Relaxed crystal structures

TlSeS2 (P1), relaxed in r2SCAN+rVV10:
{"group": "P1", "cell": {"a": 5.847, "b": 6.327, "c": 6.887, "alpha": 88.32, "beta": 64.7, "gamma": 77.79}, "sites": [["Tl", "1a", 0, 0, 0], ["Tl", "1a", 0.4476, 0.4327, 0.3764], ["Se", "1a", 0.0538, 0.5473, 0.1681], ["Se", "1a", 0.6244, 0.8063, 0.8377], ["S", "1a", 0.3147, 0.915, 0.5013], ["S", "1a", 0.3651, 0.3594, 0.8702], ["S", "1a", 0.661, 0.8983, 0.5135], ["S", "1a", 0.7074, 0.4423, 0.8284]]}

In2BiSe (P21/c), relaxed in r2SCAN+rVV10:
{"group": "P2_1/c", "cell": {"a": 4.544, "b": 15.878, "c": 7.443, "beta": 105.96}, "sites": [["In", "4e", 0.001, 0.8348, -0.0273], ["Bi", "4e", 0.5774, 0.9265, 0.1325], ["Se", "4e", 0.8331, 0.8123, 0.6046], ["In", "4e", 0.2525, 0.9278, 0.5119]]}
